Relaxed crystal structures

EuBi2O4I (P4/mmm), relaxed in r2SCAN:
{"group": "P4/mmm", "cell": {"a": 3.944, "c": 9.708}, "sites": [["Eu", "1a", 0, 0, 0], ["Bi", "2h", 0.5, 0.5, 0.2567], ["O", "4i", 0, 0.5, 0.1462], ["I", "1b", 0, 0, 0.5]]}

EuTiO3 (Imma), relaxed in r2SCAN:
{"group": "Imma", "cell": {"a": 5.497, "b": 7.749, "c": 5.539}, "sites": [["Eu", "4e", 0, 0.25, 0.5051], ["Ti", "4a", 0, 0, 0], ["O", "4e", 0, 0.25, 0.0604], ["O", "8g", 0.25, 0.968, 0.25]]}

Eu2HgO4 (C2/m), relaxed in r2SCAN:
{"group": "C2/m", "cell": {"a": 18.275, "b": 3.662, "c": 4.283, "beta": 114.72}, "sites": [["Hg", "2a", 0, 0, 0], ["Eu", "4i", 0.3181, 0, 0.3736], ["O", "4i", 0.2702, 0, 0.7881], ["O", "4i", 0.0935, 0, 0.451]]}

Ba2EuNbO6 (C2/m), relaxed in r2SCAN:
{"group": "I2/m", "cell": {"a": 6.059, "b": 5.989, "c": 8.522, "beta": 90.22}, "sites": [["Ba", "4i", 0.5026, 0, 0.2487], ["Eu", "2a", 0, 0, 0], ["Nb", "2c", 0, 0, 0.5], ["O", "4i", 0.0535, 0, 0.2687], ["O", "8j", 0.269, 0.2645, 0.9717]]}

Eu2ScNbO6 (C2/m), relaxed in r2SCAN:
{"group": "I2/m", "cell": {"a": 5.717, "b": 5.673, "c": 7.982, "beta": 90.29}, "sites": [["Eu", "4i", 0.5119, 0, 0.2494], ["Sc", "2a", 0, 0, 0], ["Nb", "2c", 0, 0, 0.5], ["O", "4i", 0.083, 0, 0.2568], ["O", "8j", 0.2564, 0.2542, 0.9542]]}
